Relaxed crystal structures

Cu3In2GaTe6 (C2), relaxed in HSE06:
{"group": "C2", "cell": {"a": 8.753, "b": 12.359, "c": 13.844, "beta": 108.43}, "sites": [["Cu", "2a", 0, 0, 0], ["Cu", "2b", 0, 0.2506, 0.5], ["Cu", "4c", 0.1657, 0.5015, 0.3296], ["Cu", "4c", 0.1706, 0.7513, 0.8397], ["In", "2a", 0, 0.5007, 0], ["In", "2b", 0, 0.7516, 0.5], ["In", "4c", 0.1656, 1.0011, 0.3304], ["Ga", "4c", 0.1662, 0.2505, 0.8319], ["Te", "4c", 0.0751, 0.6279, 0.6788], ["Te", "4c", 0.0758, 0.8698, 0.1561], ["Te", "4c", 0.0898, 0.37, 0.1748], ["Te", "4c", 0.0961, 0.1306, 0.6646], ["Te", "4c", 0.2316, 0.3789, 0.4903], ["Te", "4c", 0.2345, 0.1293, -0.0018]]}

Ag3In2GaSe6 (C2), relaxed in HSE06:
{"group": "C2", "cell": {"a": 8.655, "b": 11.602, "c": 13.694, "beta": 108.42}, "sites": [["Ag", "2a", 0, 0, 0], ["Ag", "2b", 0, 0.2517, 0.5], ["Ag", "4c", 0.1687, 0.5045, 0.3294], ["Ag", "4c", 0.1737, 0.7537, 0.8418], ["In", "2a", 0, 0.5021, 0], ["In", "2b", 0, 0.7552, 0.5], ["In", "4c", 0.1681, 1.0035, 0.3287], ["Ga", "4c", 0.1664, 0.2518, 0.8324], ["Se", "4c", 0.0854, 0.632, 0.6666], ["Se", "4c", 0.1013, 0.8691, 0.1684], ["Se", "4c", 0.0623, 0.3713, 0.1626], ["Se", "4c", 0.0815, 0.1337, 0.6781], ["Se", "4c", 0.2559, 0.3825, 0.5033], ["Se", "4c", 0.2461, 0.1306, -0.0151]]}

Cu3In2AlSe6 (C2), relaxed in HSE06:
{"group": "C2", "cell": {"a": 8.156, "b": 11.477, "c": 12.9, "beta": 108.42}, "sites": [["Cu", "2a", 0, 0, 0], ["Cu", "2b", 0, 0.2525, 0.5], ["Cu", "4c", 0.1661, 0.5031, 0.3287], ["Cu", "4c", 0.1725, 0.752, 0.8414], ["In", "2a", 0, 0.5016, 0], ["In", "2b", 0, 0.753, 0.5], ["In", "4c", 0.1662, 1.0022, 0.329], ["Al", "4c", 0.1662, 0.2513, 0.8321], ["Se", "4c", 0.076, 0.6299, 0.6778], ["Se", "4c", 0.0827, 0.868, 0.1577], ["Se", "4c", 0.0822, 0.3691, 0.1727], ["Se", "4c", 0.0941, 0.1335, 0.6687], ["Se", "4c", 0.2349, 0.3811, 0.4919], ["Se", "4c", 0.2346, 0.1312, -0.0066]]}

Cu3In2GaS6 (C2), relaxed in HSE06:
{"group": "C2", "cell": {"a": 7.757, "b": 10.966, "c": 12.273, "beta": 108.4}, "sites": [["Cu", "2a", 0, 0, 0], ["Cu", "2b", 0, 0.251, 0.5], ["Cu", "4c", 0.1667, 0.5021, 0.329], ["Cu", "4c", 0.1719, 0.7517, 0.8412], ["In", "2a", 0, 0.5011, 0], ["In", "2b", 0, 0.7518, 0.5], ["In", "4c", 0.1656, 1.0016, 0.3286], ["Ga", "4c", 0.1658, 0.2509, 0.832], ["S", "4c", 0.0767, 0.6291, 0.6773], ["S", "4c", 0.0827, 0.868, 0.1577], ["S", "4c", 0.0826, 0.369, 0.1725], ["S", "4c", 0.0938, 0.1326, 0.6686], ["S", "4c", 0.2365, 0.3804, 0.4929], ["S", "4c", 0.2352, 0.1304, -0.0064]]}

AgInSe2 (I-42d), relaxed in HSE06:
{"group": "I-42d", "cell": {"a": 6.168, "c": 11.892}, "sites": [["Ag", "4a", 0, 0, 0], ["In", "4b", 0, 0, 0.5], ["Se", "8d", 0.2597, 0.25, 0.125]]}
